Relaxed surfaces of HgBe3I6 (R-3)

Miller indices refer to the conventional cell with roughly a = 17.2 Å, c = 7.8 Å. A slab's termination, or an adsorbate's site, needn't be the most stable one. Unless it was free, the lattice is the bulk crystal's, which may come from another functional.

A (12-32) slab (24 Be, 8 Hg and 48 I atoms), relaxed in r2SCAN+rVV10 with the first 28 atoms held:
80
Lattice="11.0791 0 0 -3.7171 18.2711 0 0 0 27.8387" pbc="T T F"
Be 5.276 3.936 11.456
I 2.045 15.917 11.827
I 7.037 10.788 11.914
I 3.954 2.024 12.144
I 1.586 5.799 12.491
I 5.865 15.307 12.721
I -0.223 10.177 12.808
I 7.691 0.697 13.213
Be 0.263 3.887 13.178
I 5.644 5.424 13.303
Be 3.868 16.495 13.318
Be 7.963 6.283 13.45
I -1.877 13.871 13.548
Hg 0 0 13.919
Hg 3.681 9.136 13.919
I 9.239 4.4 14.29
Be -0.601 11.988 14.389
Be 3.494 1.776 14.521
I 1.718 12.847 14.536
I -0.329 17.574 14.626
Be 7.099 14.384 14.661
I 7.585 8.094 15.031
I 1.497 2.964 15.118
I 5.776 12.472 15.348
I 3.408 16.247 15.695
I 0.325 7.484 15.925
I 5.317 2.354 16.012
Be 2.086 14.335 16.382
I 1.913 11.508 7.05
I 5.597 10.331 8.147
I 3.067 15.176 8.07
I 4.981 0.443 8.571
I 0.308 5.563 8.574
Be 3.387 10.798 8.84
I -1.628 9.976 8.897
Be 3.022 17.4 8.927
Be 0.544 10.979 8.993
I 7.327 13.831 9.172
I 4.054 4.833 9.519
I 5.208 18.037 9.575
I 1.981 9.19 9.875
Be 6.301 11.943 9.863
I 0.195 13.134 10.086
Be 2.35 14.197 10.141
Be 1.857 5.36 10.163
I 7.393 3.424 10.356
I 3.85 12.384 10.792
Be 8.658 1.56 11.196
Hg 4.952 8.071 11.174
Hg -2.046 17.051 11.179
I -0.084 2.396 11.325
Be 9.018 9.582 11.301
I 8.754 7.148 11.351
I -1.483 11.129 16.433
Be -1.66 8.688 16.53
I 7.435 15.873 16.514
Be -1.307 16.705 16.642
Hg 9.405 1.216 16.677
Hg 2.214 10.314 16.946
I 3.498 5.842 17.065
I -0.056 14.812 17.462
Be 5.028 4.051 17.71
I 7.158 5.171 17.713
Be 5.55 12.934 17.676
I 5.307 9.073 17.942
Be 1.055 6.294 17.963
I 2.113 0.243 18.249
I 3.378 13.54 18.334
I 0.005 4.409 18.628
Be 6.797 7.321 18.817
I 8.965 8.332 18.931
Be 4.294 0.811 18.958
Be 3.962 7.435 19.016
I 7.101 12.67 19.258
I 2.226 17.639 19.338
Hg 0.439 11.448 19.585
Hg 8.47 2.064 19.661
I 4.375 3.041 19.79
I 1.752 7.815 19.757
I 5.475 6.754 20.78

A (11-20) slab (24 Be, 8 Hg and 48 I atoms), relaxed in r2SCAN+rVV10 with the first 40 atoms held:
80
Lattice="7.8596 0 0 -2.6199 19.5236 0 0 0 31.1879" pbc="T T F"
Be 4.67 4.277 11.716
I 2.598 5.551 11.663
Be -0.569 14.038 11.716
I 5.217 15.313 11.663
I 6.499 5.675 12.393
I 1.259 15.437 12.393
I 0.022 1.811 13.048
I 2.642 11.573 13.048
Be 5.809 7.937 13.132
Be 0.569 17.699 13.132
I 3.98 2.506 13.305
I -1.259 12.268 13.305
Be 5.809 1.22 14.178
I 0.022 8.62 14.209
Be 0.569 10.982 14.178
I 2.642 18.382 14.209
I 3.98 8.051 14.681
I -1.259 17.812 14.681
Hg 1.31 4.881 15.594
Hg 5.24 4.881 15.594
Hg 0 14.643 15.594
Hg 3.93 14.643 15.594
I 6.499 1.711 16.506
I 1.259 11.473 16.506
I 2.598 1.141 16.979
Be 4.67 8.541 17.01
I 5.217 10.903 16.979
Be -0.569 18.303 17.01
I 6.499 7.256 17.883
I 1.259 17.018 17.883
Be 4.67 1.825 18.056
I 2.598 7.95 18.14
Be -0.569 11.586 18.056
I 5.217 17.712 18.14
I 3.98 4.086 18.795
I -1.259 13.848 18.795
I 0.022 4.211 19.525
Be 5.809 5.485 19.472
I 2.642 13.973 19.525
Be 0.569 15.247 19.472
Hg 7.062 0.177 6.629
Hg 1.246 19.437 7.473
I 3.886 6.752 7.967
I -1.378 16.556 7.96
I 0.048 5.931 8.494
I 2.655 15.73 8.498
Be -0.429 3.837 9.287
I 3.854 12.019 9.331
Be 2.19 13.627 9.287
I 1.258 2.252 9.353
Be 2.242 6.744 9.527
Be 4.851 16.528 9.544
I 5.244 3.112 9.646
I -0.002 12.906 9.639
I 1.371 8.983 10.247
I 3.989 18.745 10.302
Be 0.575 0.545 11.048
Be 3.178 10.299 11.041
I 5.272 9.095 11.103
I 0.041 18.849 11.105
I 5.198 0.674 20.083
Be 2.062 9.224 20.147
I -0.033 10.428 20.085
Be 4.665 18.979 20.14
I 1.25 0.779 20.886
I 3.869 10.54 20.941
I 5.241 6.617 21.549
I -0.004 16.412 21.542
Be 0.388 2.995 21.644
Be 2.998 12.779 21.661
I 3.981 17.271 21.835
Be 3.05 5.896 21.901
I 1.386 7.504 21.857
Be 5.669 15.686 21.901
I 2.585 3.793 22.69
I 5.192 13.593 22.694
I 6.618 2.967 23.228
I 1.353 12.771 23.22
Hg 3.994 0.086 23.715
Hg -1.822 19.347 24.559

A (12-32) slab (24 Be, 8 Hg and 48 I atoms), relaxed in r2SCAN+rVV10 with the first 30 atoms held:
80
Lattice="11.0791 0 0 -3.7171 18.2711 0 0 0 27.4442" pbc="T T F"
Be -1.672 8.672 11.519
I 7.467 15.872 11.504
I 3.662 6.048 11.749
Be -1.293 16.731 11.651
Hg 9.221 1.312 12.12
Hg 1.822 10.448 12.12
I -0.017 14.848 12.491
Be 4.938 4.165 12.589
I 7.257 5.024 12.736
Be 5.317 12.224 12.721
I 5.211 9.751 12.826
Be 1.559 6.561 12.861
I 2.045 0.271 13.232
I 3.32 13.412 13.319
I 0.237 4.648 13.548
I 8.948 8.424 13.896
I 2.148 17.931 14.125
I 7.139 12.802 14.212
I 3.974 3.321 14.618
Be 7.625 6.512 14.583
Be 3.868 0.849 14.723
I 1.927 8.048 14.708
Be 4.246 8.907 14.855
I 5.485 16.496 14.953
Hg 7.362 2.625 15.324
Hg -0.036 11.76 15.324
I 5.522 7.025 15.695
Be 6.761 14.613 15.793
Be -0.223 4.401 15.925
I -1.999 15.472 15.94
I 2.86 2.703 7.338
I 7.236 0.283 7.514
Hg 9.868 1.955 7.668
I -0.031 5.6 7.706
I -0.188 10.18 7.712
I 5.956 15.488 7.823
Be 0.656 3.276 8.179
I 7.348 4.299 8.183
I -1.917 13.724 8.477
Be 8.863 5.894 8.64
Be 4.207 16.724 8.692
Be -0.524 11.816 9.275
Hg 3.352 9.389 9.412
I 1.759 12.973 9.473
I -0.642 17.643 9.494
Be 3.075 1.825 9.642
I 7.936 7.797 9.75
Be 7.19 14.332 9.686
I 5.787 12.475 10.337
I 1.055 2.804 10.497
I 3.32 16.413 10.821
I 5.087 2.365 10.918
I 0.389 7.527 10.995
I -1.576 11.095 11.359
Be 2.09 14.323 11.375
I -0.319 1.977 16.085
Be 3.378 17.021 16.069
I 8.796 5.546 16.45
I 4.098 10.708 16.526
I 2.147 14.93 16.623
I 8.13 10.268 16.947
I 3.397 0.597 17.107
I 1.248 5.276 17.694
Be 6.109 11.247 17.802
Be -1.723 17.012 17.758
I 7.425 0.099 17.971
Hg 5.832 3.683 18.032
I 6.11 13.7 17.951
Be 9.708 1.257 18.169
Be 0.321 7.178 18.804
Be 1.261 14.62 18.752
I 7.385 17.619 18.967
I 1.836 8.774 19.261
Be 8.529 9.796 19.265
I -0.488 15.856 19.621
I 9.373 2.892 19.732
I 9.215 7.473 19.738
Hg -0.683 11.118 19.776
I 1.948 12.79 19.931
I 6.325 10.369 20.107

A (40-41) slab (24 Be, 8 Hg and 48 I atoms), relaxed in r2SCAN+rVV10 with the first 33 atoms held:
80
Lattice="14.3217 0 0 4.3411 13.6479 0 0 0 28.498" pbc="T T F"
I 15.452 10.17 11.613
Be 9.66 2.26 11.802
I 11.449 11.208 11.956
I 11.643 3.644 12.082
Be 14.99 7.912 12.282
Be 13.74 11.802 12.349
Hg 7.161 5.237 12.59
Be 4.923 12.319 12.83
Be 13.653 2.561 12.897
I 2.679 6.829 13.098
I 7.214 12.913 13.223
Be 4.661 8.213 13.378
I 13.191 0.304 13.567
I 8.4 2.177 13.842
I 13.071 7.842 13.777
Hg 4.285 3.134 14.249
I 4.274 10.445 14.241
I 8.637 9.47 14.257
I 14.492 4.091 14.656
I 14.163 12.073 14.721
I 9.701 5.964 14.931
Be 8.251 11.703 15.12
I 5.698 7.002 15.275
I 10.233 13.087 15.4
Be 9.239 3.706 15.601
Be 7.989 7.596 15.668
Hg 1.41 1.031 15.908
Be 13.493 8.114 16.149
Be 12.243 12.004 16.216
I 11.249 2.623 16.416
I 15.785 8.708 16.542
Be 13.232 4.007 16.696
I 11.781 9.746 16.885
I 5.888 2.889 7.166
I 15.464 4.369 7.521
Hg 15.554 11.644 7.975
I 2.398 0.789 8.06
I 11.78 13.098 8.284
I 12.75 1.656 8.391
I 2.921 8.045 8.453
Hg 13.06 9.556 8.602
Be 6.849 1.791 8.927
Be 14.864 2.329 8.872
Be 1.961 5.843 9.167
Be 6.639 12.647 9.475
I 8.463 11.203 9.638
I 8.65 3.218 9.82
Be 4.333 7.139 10.048
I 4.051 4.875 10.118
Be 10.476 12.649 10.207
I 4.568 12.082 10.427
I 14.325 6.41 10.5
I 5.498 1.172 10.971
I 10.205 0.005 11.071
Hg 9.711 7.032 11.218
I 1.156 2.553 11.289
I 5.888 8.364 11.284
I 7.41 3.704 17.205
I 7.011 11.549 17.206
Hg 17.551 12.907 17.286
I 12.686 6.263 17.427
I 3.067 5.117 17.541
I 12.89 13.485 18.025
I 8.342 7.83 18.068
Be 2.435 7.289 18.301
I 4.498 1.403 18.372
Be 8.544 12.789 18.451
I 14.247 3.064 18.683
I 4.459 8.727 18.86
Be 6.27 7.269 19.016
Be 6.579 0.429 19.337
Hg 15.729 11.179 19.428
Be 8.018 3.934 19.623
Be 1.704 4.525 19.583
I 10.133 4.589 20.103
I 9.933 11.891 20.067
I 15.438 6.878 20.213
I 6.166 5.482 20.433
I 7.398 1.902 20.982
I 2.668 3.429 21.344

A (10-10) slab (18 Be, 6 Hg and 36 I atoms), relaxed in r2SCAN+rVV10 with the first 24 atoms held:
60
Lattice="7.8596 0 0 0 16.9079 0 0 0 29.0533" pbc="T T F"
Be 5.809 14.446 11.47
I 1.361 6.165 12.021
I 6.499 2.289 12.152
I 5.262 5.908 12.715
Be 2.051 10.916 12.702
I 3.879 9.366 12.815
Be 3.189 7.038 13.306
I 7.837 9.839 13.385
I 6.499 13.707 13.732
Be 5.809 3.878 13.922
I 2.598 12.977 13.857
Hg 1.31 0 14.527
Hg 5.24 0 14.527
Be 4.67 13.03 15.131
I 0.022 3.931 15.197
I 3.98 3.201 15.321
I 2.642 7.069 15.668
Be 7.29 9.87 15.747
I 6.6 7.541 16.238
I 5.217 11 16.338
Be 0.569 5.992 16.351
I 3.98 14.619 16.902
I 1.259 10.743 17.032
Be 4.67 2.462 17.583
I 6.582 14.657 6.973
I 1.258 0.811 7.822
I 2.579 14.169 7.795
Be 0.393 15.373 8.316
I 5.251 1.51 8.507
Be 7.463 2.25 8.549
Hg 3.895 9.313 8.505
I 0.06 4.482 8.898
I 3.871 5.566 8.868
Be 3.08 12.728 9.507
Hg 6.591 8.335 9.929
Be 2.232 4.72 10.205
I 5.247 12.386 10.283
I 1.341 11.496 10.421
I 0.032 15.456 10.745
Be 4.643 1.462 10.864
I 3.991 16.006 11.331
I 2.604 2.582 11.408
I 0.016 14.326 17.645
I 6.489 0.902 17.723
Be 5.836 15.446 18.189
I 2.588 1.452 18.308
I 1.279 5.412 18.633
I 5.232 4.522 18.77
Be 0.388 12.188 18.849
Hg 3.888 8.573 19.124
Be 7.399 4.18 19.546
I 6.608 11.342 20.186
I 2.56 12.426 20.155
Hg 6.585 7.595 20.549
Be 3.017 14.657 20.504
I 5.229 15.398 20.546
Be 2.227 1.535 20.737
I 1.362 16.097 21.231
I 0.041 2.739 21.259
I 3.898 2.251 22.08

A (10-11) slab (24 Be, 8 Hg and 48 I atoms), relaxed in r2SCAN+rVV10 with the first 34 atoms held:
80
Lattice="10.1072 0 0 -2.0372 18.5337 0 0 0 28.1301" pbc="T T F"
I 5.335 3.107 11.832
I -0.737 12.374 11.832
Be 8.801 6.486 12.118
I -0.282 8.682 12.054
Be 2.729 15.753 12.118
I 3.753 17.949 12.054
I 0.583 4.951 12.58
I 4.618 14.218 12.58
Be 4.971 5.256 12.835
Be -1.102 14.523 12.835
I 2.259 1.197 13.189
I 6.294 10.464 13.189
Be 4.682 1.204 13.278
Be 8.717 10.471 13.278
I 6.976 6.443 13.676
I 0.904 15.71 13.676
Hg 8.07 3.109 14.065
Hg 1.998 12.376 14.065
I 3.092 9.042 14.455
I 7.127 18.309 14.455
Be 1.351 5.014 14.852
I 3.773 5.021 14.941
Be 5.386 14.281 14.852
I 7.808 14.288 14.941
Be 1.062 0.962 15.295
Be 5.097 10.229 15.295
I 5.45 1.267 15.55
I -0.623 10.534 15.55
Be 1.267 8.999 16.012
Be 5.302 18.266 16.012
I 0.242 6.803 16.076
I 4.277 16.069 16.076
I 0.698 3.111 16.298
I 4.733 12.378 16.298
I 5.143 4.738 7.819
I 1.561 6.696 7.835
I -0.985 14.078 7.82
I 5.551 16.025 7.926
I 4.992 0.662 8.126
Hg 8.318 2.266 8.107
I 5.35 8.602 8.132
I -0.971 10.017 8.189
I -0.867 17.951 8.214
Be 2.856 4.938 8.269
Be 6.831 14.231 8.257
Be 2.849 1.017 8.545
Be 6.962 10.277 8.494
I 5.756 12.262 9.022
I 1.813 3.036 9.226
Be 5.736 6.528 9.381
Be -0.397 15.85 9.406
I 8.015 5.901 9.902
I 1.896 15.22 9.895
Hg 2.789 10.948 11.146
Hg 8.873 1.708 11.195
I 4.072 6.712 11.157
I 8.07 15.985 11.196
Hg 1.195 13.777 16.935
I -0.04 18.034 16.934
Hg 7.279 4.537 16.984
I 5.995 8.773 16.973
I 8.172 0.265 18.235
I 2.053 9.584 18.228
Be 4.332 8.957 18.749
Be -1.68 18.168 18.724
I 8.255 12.449 18.904
I 4.312 3.223 19.108
Be 3.106 5.208 19.636
Be 7.219 14.468 19.585
Be 3.236 1.254 19.873
I 0.931 5.468 19.941
Be 7.212 10.547 19.861
I -1.209 16.068 19.916
I 4.718 6.883 19.998
Hg 1.749 13.219 20.023
I 5.076 14.823 20.004
I 2.48 17.994 20.205
I 0.946 1.407 20.31
I 8.506 8.789 20.295
I 4.925 10.747 20.311

A (21-31) slab (36 Be, 12 Hg and 72 I atoms), relaxed in r2SCAN+rVV10 with the first 46 atoms held:
120
Lattice="14.3217 0 0 -2.8197 20.0168 0 0 0 27.8553" pbc="T T F"
I 10.233 1.197 11.616
I 8.823 11.205 11.616
Hg 5.751 2.867 11.665
I 1.269 4.538 11.714
Hg 4.341 12.876 11.665
I -0.141 14.547 11.714
I 2.865 8.329 11.834
I 1.455 18.337 11.834
I 14.163 0.016 11.921
Be 3.251 5.937 11.908
I 12.753 10.024 11.921
Be 1.841 15.945 11.908
Be -0.741 5.289 12.842
Be -2.151 15.298 12.842
I 7.214 0.312 13.613
I 3.211 1.405 13.633
I 5.804 10.32 13.613
I 1.801 11.413 13.633
Be 3.513 9.629 13.786
Be 2.103 19.638 13.786
Hg 8.626 4.301 13.928
I 4.512 5.339 13.861
Hg 7.217 14.31 13.928
I 3.102 15.348 13.861
I 12.741 3.263 13.994
I 11.331 13.272 13.994
Be 12.33 8.982 14.069
Be 10.92 18.99 14.069
I -0.279 7.197 14.222
I 10.039 8.291 14.243
I -1.689 17.206 14.222
I 8.629 18.299 14.243
Be 3.672 3.313 15.013
Be 2.263 13.321 15.013
Be -0.32 2.666 15.947
I 3.09 8.587 15.934
Be -1.73 12.674 15.947
I 1.68 18.595 15.934
I 0.067 0.274 16.021
I -1.343 10.282 16.021
I 1.662 4.064 16.142
I 0.253 14.073 16.142
Hg 11.502 5.735 16.19
I 7.02 7.406 16.239
Hg 10.092 15.743 16.19
I 5.61 17.414 16.239
I 9.982 1.604 7.197
I 8.552 11.602 7.184
I 11.654 5.466 7.269
I 10.227 15.467 7.265
Hg 1.292 0.922 7.352
I 7.016 7.073 7.351
I 5.622 17.084 7.355
Be 10.906 3.53 8.376
Be 9.504 13.515 8.364
I 0.148 7.692 8.906
I -1.22 17.58 8.937
I 9.168 18.696 8.937
I 10.513 8.661 8.972
Be 12.331 6.963 9.192
Be 10.928 16.939 9.198
Be 8.903 1.781 9.31
Be 7.485 11.782 9.302
Be 6.222 6.727 9.402
I 11.526 12.584 9.404
Be 4.823 16.737 9.403
I 7.051 0.322 9.549
I 12.914 2.618 9.456
I 5.634 10.327 9.551
I 8.816 4.094 9.66
I 4.225 5.534 9.663
I 7.412 14.093 9.654
I 2.823 15.544 9.665
Hg 3.23 1.613 9.834
Hg 1.776 11.598 9.839
Be 12.352 0.477 10.43
Be 10.936 10.472 10.43
I 11.756 5.91 11.394
I 10.337 15.901 11.392
I 7.307 7.32 11.463
Be 6.824 9.668 11.528
I 5.914 17.331 11.46
Be 5.417 19.677 11.528
Be 9.019 8.943 16.327
Be 7.607 18.951 16.327
I 9.929 1.279 16.396
I 8.536 11.291 16.392
I 5.506 2.71 16.463
I 4.087 12.701 16.461
Be 4.907 8.139 17.425
Be 3.491 18.134 17.425
Hg -0.254 7.013 18.016
Hg -1.708 16.998 18.021
I 13.02 3.066 18.19
I 8.431 4.518 18.201
I 11.619 13.077 18.192
I 7.027 14.517 18.196
I 10.209 8.284 18.304
I 8.792 18.289 18.306
I 2.929 15.993 18.399
Be 11.02 1.874 18.452
I 4.317 6.027 18.452
Be 9.621 11.884 18.453
Be 6.94 16.83 18.545
Be 8.358 6.829 18.553
Be 4.915 1.671 18.657
Be 3.512 11.648 18.663
I 2.741 1.03 18.919
I 5.33 9.95 18.883
I 1.374 10.919 18.949
I 3.856 19.931 18.918
Be 6.339 5.096 19.492
Be 4.937 15.081 19.479
I 10.221 1.526 20.5
I 8.827 11.538 20.504
Hg 0.229 17.689 20.503
I 5.616 3.144 20.591
I 4.189 13.145 20.586
I 7.291 7.009 20.672
I 5.861 17.007 20.659

A (02-21) slab (24 Be, 8 Hg and 48 I atoms), relaxed in r2SCAN+rVV10 with the first 26 atoms held:
80
Lattice="11.0791 0 0 3.645 21.8564 0 0 0 24.9943" pbc="T T F"
Be 5.276 3.041 10.649
Be 7.099 13.969 10.649
I 10.856 9.404 11.187
I 12.679 20.332 11.187
I 7.379 2.224 11.562
I 8.928 6.081 11.618
I 9.202 13.153 11.562
I 10.75 17.009 11.618
I 7.037 9.725 12.22
I 8.859 20.654 12.22
Be 9.034 8.414 12.443
Be 10.856 19.342 12.443
Hg 5.54 6.54 12.497
Hg 7.362 17.468 12.497
Be 2.045 4.666 12.551
Be 3.868 15.594 12.551
I 4.042 3.354 12.774
I 5.865 14.283 12.774
I 2.151 6.999 13.377
I 3.7 10.855 13.433
I 3.974 17.927 13.377
I 5.522 21.784 13.433
I 11.302 3.676 13.807
I 13.124 14.604 13.807
Be 5.803 10.039 14.345
Be 7.625 20.967 14.345
I 11.709 7.966 7.323
I 13.488 18.869 7.316
Hg 5.791 20.852 7.466
I 7.889 0.491 7.951
I 9.712 11.421 7.953
I 9.353 4.423 8.056
Be 9.909 9.044 8.076
I 11.162 15.357 8.06
Be 11.702 19.971 8.072
I 7.739 8.137 8.409
I 9.531 19.073 8.414
I 4.064 1.573 9.321
I 5.713 5.047 9.26
I 5.884 12.498 9.327
I 7.526 15.977 9.259
Be 7.94 5.955 9.422
Be 9.749 16.887 9.425
Be 10.952 3.685 9.561
Be 12.762 14.623 9.569
Be 8.658 0.733 10.203
I 11.042 1.463 10.186
I 1.58 5.123 10.185
Hg 3.91 8.523 10.241
Be 10.481 11.664 10.204
I 12.858 12.404 10.196
I 3.398 16.056 10.185
Hg 5.747 19.393 10.291
Hg 7.154 4.615 14.703
I 9.294 0.689 14.808
Be 0.598 1.419 14.791
I 9.504 7.952 14.809
I 11.123 11.604 14.798
Be 2.42 12.344 14.791
Hg 8.991 15.485 14.753
I 11.321 18.885 14.809
Be 11.219 9.385 15.426
Be 13.029 20.323 15.433
Be 3.153 7.121 15.57
Be 4.962 18.053 15.572
I 5.192 0.579 15.673
I 5.376 8.031 15.735
I 7.018 11.51 15.667
I 7.188 18.961 15.734
I 3.37 4.935 16.58
I 5.163 15.871 16.585
Be 1.2 4.037 16.923
I 1.739 8.651 16.934
Be 2.993 14.964 16.918
I 3.549 19.585 16.938
I 1.368 1.66 17.044
I 3.19 12.587 17.041
Hg 7.111 3.156 17.529
I 10.493 5.139 17.679
I 12.272 16.042 17.671

A (13-41) slab (18 Be, 6 Hg and 36 I atoms), relaxed in r2SCAN+rVV10 with the first 23 atoms held:
60
Lattice="11.0791 0 0 1.8946 16.2263 0 0 0 26.4194" pbc="T T F"
I 11.097 9.984 10.967
I 9.034 4.218 11.124
Be 4.318 13.282 11.259
I 3.613 8.847 11.821
Be 7.211 5.599 11.931
I 9.02 14.152 11.889
Be 7.585 0.312 12.021
Hg 1.859 2.955 11.976
I 7.671 7.985 12.063
I 1.999 13.291 12.131
Be 1.293 8.855 12.693
I 5.762 1.693 12.828
I 5.594 12.153 12.985
I 11.408 6.719 13.204
I 9.582 0.713 13.289
Be 7.697 13.17 13.668
Hg 3.717 5.911 13.78
Be 12.711 14.878 13.892
I 8.931 11.108 14.271
I 7.105 5.103 14.356
I 3.734 15.895 14.575
I 1.672 10.129 14.732
Be 6.141 2.966 14.867
I 1.317 9.523 6.954
I 9.638 3.338 7.238
Be 11.63 7.932 8.306
I 5.185 8.229 8.251
I 9.31 7.412 8.464
Hg 11.258 13.281 8.691
Be 5.613 10.339 9.119
I 3.947 11.924 9.186
Be 9.264 2.52 9.316
I 1.824 6.223 9.357
I 7.802 10.994 9.513
I 7.641 0.781 9.617
Hg 0.216 1.315 10.029
Be 3.926 7.173 10.099
Be 8.972 8.932 10.273
I 5.235 5.163 10.598
I 4.925 15.442 10.615
Be 11.08 11.743 14.771
Hg 5.435 8.622 15.296
I 7.34 14.592 15.55
I 3.727 2.948 15.658
I 10.999 3.865 15.737
Be 11.16 6.523 15.664
I 11.427 13.841 15.688
Be 4.939 14.55 16.244
I 9.441 7.706 16.527
I 7.392 1.863 16.578
Be 2.125 4.286 16.903
I 2.185 6.658 16.926
I 4.068 12.537 16.853
Be 9.417 2.916 17.547
Hg 7.015 10.379 17.543
I 10.613 0.729 18.047
I 5.294 15.973 18.382
Be 1.721 1.303 18.487
I 2.152 3.482 19.195
I 9.065 4.327 19.257

A (3-2-12) slab (24 Be, 8 Hg and 48 I atoms), relaxed in r2SCAN+rVV10 with the first 34 atoms held:
80
Lattice="11.0791 0 0 3.7171 18.2711 0 0 0 26.952" pbc="T T F"
I 13.299 16.999 11.603
I 1.877 5.5 11.727
I 9.361 6.922 11.713
I 13.211 13.136 11.72
I 9.479 18.061 11.812
Hg 1.859 1.312 11.874
I 9.034 2.835 11.936
I 12.645 9.456 11.859
Hg 9.257 10.448 11.874
I 5.868 11.44 11.889
I 5.303 7.76 12.028
I 9.152 13.973 12.035
I 5.557 15.395 12.021
I 5.214 3.896 12.144
Be 6.833 13.464 12.742
Be 3.98 5.915 12.88
Be 7.211 3.469 13.404
Be 5.762 9.604 13.548
Be 8.993 7.158 14.072
Be 9.858 17.879 14.21
I 7.759 9.176 14.808
I 7.671 5.313 14.924
I 11.134 15.948 14.931
I 7.539 17.37 14.917
I 3.94 10.238 15.017
I 7.105 1.633 15.064
Hg 3.717 2.625 15.078
I 11.408 3.617 15.093
Hg 11.115 11.76 15.078
I 7.211 13.282 15.14
I 3.613 6.15 15.239
I 11.097 7.572 15.225
I 14.559 18.208 15.232
I 3.392 14.344 15.349
Hg 10.905 0.019 6.626
I 4.698 7.209 7.557
I 3.783 3.296 8.329
Be 5.257 4.93 8.345
Be 2.865 8.355 8.424
I 7.379 13.428 8.54
I 3.782 14.863 8.52
I 11.788 7.49 8.58
I 6.86 17.498 8.632
I 7.632 0.972 8.669
I 10.932 3.216 8.693
I 7.546 4.996 8.688
I 3.396 10.622 8.654
Be 6.099 15.417 8.845
I 10.766 15.6 8.806
I 10.763 11.75 8.885
Hg 7.709 9.332 9.221
Be 8.804 2.918 9.493
Be 9.506 13.755 9.682
Be 12.696 11.298 10.232
Be 11.282 17.457 10.306
Be 3.386 15.014 10.875
Be 11.678 7.424 11.067
Be 1.296 5.649 15.885
Be 13.305 16.329 16.077
Be 5.409 13.887 16.646
Be 11.356 1.774 16.72
Be 7.185 17.589 17.27
Be 4.169 10.155 17.459
Hg 5.265 3.741 17.731
I 2.211 1.322 18.067
I 5.925 15.744 18.146
Be 10.592 15.926 18.107
I 9.577 2.451 18.298
I 5.428 8.076 18.264
I 2.041 9.857 18.259
I 5.342 12.101 18.283
I 9.83 13.845 18.32
I 1.186 5.583 18.372
I 12.909 16.48 18.432
I 9.312 17.916 18.412
Be 10.109 4.717 18.528
Be 7.717 8.143 18.607
I 9.19 9.777 18.623
I 8.275 5.864 19.395
Hg 13.147 13.054 20.326

A (4-3-11) slab (18 Be, 6 Hg and 36 I atoms), relaxed in r2SCAN+rVV10 with the first 21 atoms held:
60
Lattice="11.0791 0 0 -1.8946 16.2263 0 0 0 26.7482" pbc="T T F"
Hg 5.504 8.866 11.57
I 9.202 2.146 12.074
I 3.408 5.332 12.396
I 0.257 11.965 12.392
I 5.142 14.92 12.584
Be 7.099 3.219 12.666
Be 7.139 13.609 12.806
Be 9.786 6.29 12.882
I 9.407 8.686 13.083
I 7.467 5.511 13.273
Hg 3.645 11.822 13.374
I 1.718 1.906 13.476
I 8.962 14.958 13.665
Be 10.478 1.127 13.866
Be 0.151 10.035 13.942
Be 2.086 4.199 14.082
I 2.148 8.723 14.164
I 5.776 2.085 14.353
I 7.033 11.679 14.356
I -0.017 5.271 14.674
Hg 1.786 14.777 15.178
I 1.382 16.099 6.951
I -0.151 12.425 8.482
I 5.286 15.503 8.674
I 8.499 8.735 8.948
Be 2.609 0.351 9.04
I 2.302 2.974 9.285
Hg 4.877 6.305 9.447
I -1.724 15.978 9.541
Be 9.367 13.684 9.653
I 3.503 12.209 9.807
Be -0.742 8.033 10.015
I 1.419 9.018 9.984
Be 1.258 11.45 10.245
Be 3.98 14.622 10.313
I 6.034 2.896 10.492
Be 3.983 4.029 10.493
I -0.525 5.748 10.683
I 7.657 12.483 10.705
I 1.86 15.669 10.978
I 5.426 7.969 15.769
I -0.362 11.168 16.042
I 9.706 1.673 16.063
Be 5.215 3.398 16.25
I 3.161 4.527 16.252
Be 3.306 9.009 16.436
Be 6.026 12.194 16.503
Be 8.022 15.615 16.736
I 5.861 14.626 16.759
I 3.783 11.422 16.948
Be 8.995 9.978 17.084
I 9.012 7.685 17.186
Hg 4.311 1.13 17.316
I 6.907 4.446 17.452
Be 6.582 7.058 17.702
I -1.22 14.916 17.804
I 1.996 8.109 18.068
I 7.438 11.23 18.267
Hg -0.102 4.664 18.532
I 5.919 7.537 19.792

A (41-50) slab (24 Be, 8 Hg and 48 I atoms), relaxed in r2SCAN+rVV10 with the first 32 atoms held:
80
Lattice="7.8596 0 0 -2.6199 25.8272 0 0 0 26.6677" pbc="T T F"
I 0.022 22.747 11.074
Be 3.189 5.539 11.465
I 1.361 7.082 11.646
Be 2.051 9.461 11.605
Be -0.569 12.681 11.597
Hg 0 16.603 11.736
Hg 3.93 16.603 11.736
I 1.259 0.297 11.826
Be 0.569 20.525 11.876
Be -2.051 23.745 11.868
Be 7.29 1.84 12.007
I -0.022 10.459 12.398
I 5.217 0.654 12.475
I 3.879 10.076 13.032
I -1.259 19.597 13.121
I 2.642 20.337 13.137
I -0.022 3.646 13.531
I 3.879 4.386 13.546
I -1.259 13.907 13.636
I 5.262 23.329 14.193
I 2.642 13.523 14.269
Be 3.189 22.142 14.66
Be 4.67 0.237 14.8
Be 2.051 3.457 14.792
I 1.361 23.685 14.842
Hg 2.62 7.379 14.931
Hg 6.55 7.379 14.931
I 1.259 16.9 15.021
Be 3.189 11.301 15.071
Be 0.569 14.521 15.063
Be -0.569 18.443 15.203
I 2.598 1.235 15.594
I 2.341 22.88 7.017
I 4.035 6.501 7.053
I -1.766 24.437 7.275
Hg 1.053 1.67 7.619
I 3.335 15.357 7.694
I 0.031 5.79 7.75
I -0.591 16.078 8.036
Be 4.152 23.566 8.142
I 6.619 9.357 8.432
Be 5.747 6.774 8.496
Hg 3.862 0.287 8.734
Be 1.375 15.047 8.679
Be 0.608 3.702 8.772
I 2.74 9.854 9.295
Be 4.963 10.571 9.417
I 5.232 19.01 9.477
Be -0.645 17.919 9.645
I 1.276 19.312 9.819
I 6.551 2.893 9.956
I 2.686 3.741 9.981
I 5.341 12.769 10.179
I 1.41 13.508 10.505
I 3.947 23.179 10.489
I 5.283 6.672 10.913
I 5.197 17.311 15.755
I 6.533 0.804 16.179
I 1.21 10.474 16.162
I 5.138 11.214 16.489
I -0.066 20.241 16.686
I 3.929 21.089 16.711
I 1.344 4.67 16.849
Be 3.265 6.063 17.023
I 5.247 4.973 17.19
Be 5.516 13.411 17.25
I -0.12 14.129 17.373
Be 2.012 20.281 17.895
Hg -1.242 23.695 17.933
Be 1.245 8.935 17.989
I 3.86 14.626 18.235
Be 4.732 17.209 18.172
Be 6.327 0.416 18.525
I 3.211 7.905 18.632
I 2.589 18.192 18.917
I -0.715 8.626 18.973
Hg 1.567 22.312 19.049
I 1.766 25.372 19.393
I -1.415 17.482 19.615
I 0.279 1.103 19.65
